Relaxed crystal structures

YScAl (Cmcm), relaxed in r2SCAN+rVV10:
{"group": "Cmcm", "cell": {"a": 3.6, "b": 15.653, "c": 5.077}, "sites": [["Y", "4c", 0, 0.0774, 0.25], ["Sc", "4c", 0, 0.7663, 0.25], ["Al", "4c", 0, 0.41, 0.25]]}

YIrCu (Imma), relaxed in r2SCAN+rVV10:
{"group": "Imma", "cell": {"a": 4.936, "b": 5.507, "c": 7.415}, "sites": [["Y", "4e", 0, 0.25, 0.6239], ["Ir", "4a", 0, 0, 0], ["Cu", "4c", 0.25, 0.25, 0.25]]}

YIrCu (Pnma), relaxed in r2SCAN+rVV10:
{"group": "Pnma", "cell": {"a": 6.91, "b": 4.143, "c": 7.488}, "sites": [["Y", "4c", 0.0133, 0.25, 0.1956], ["Ir", "4c", 0.2774, 0.25, 0.8997], ["Cu", "4c", 0.1663, 0.25, 0.5787]]}

YP (Fm-3m), relaxed in r2SCAN+rVV10:
{"group": "Fm-3m", "cell": {"a": 5.667}, "sites": [["Y", "4a", 0, 0, 0], ["P", "4b", 0.5, 0.5, 0.5]]}

YRuAl (Pnma), relaxed in r2SCAN+rVV10:
{"group": "Pnma", "cell": {"a": 6.948, "b": 4.03, "c": 8.04}, "sites": [["Y", "4c", 0.0296, 0.25, 0.1776], ["Ru", "4c", 0.272, 0.25, 0.8714], ["Al", "4c", 0.1377, 0.25, 0.5556]]}

YZrBi (I4/mmm), relaxed in PBEsol:
{"group": "I4/mmm", "cell": {"a": 4.273, "c": 16.784}, "sites": [["Y", "4e", 0, 0, 0.1768], ["Zr", "4c", 0, 0.5, 0], ["Bi", "4e", 0, 0, 0.3661]]}
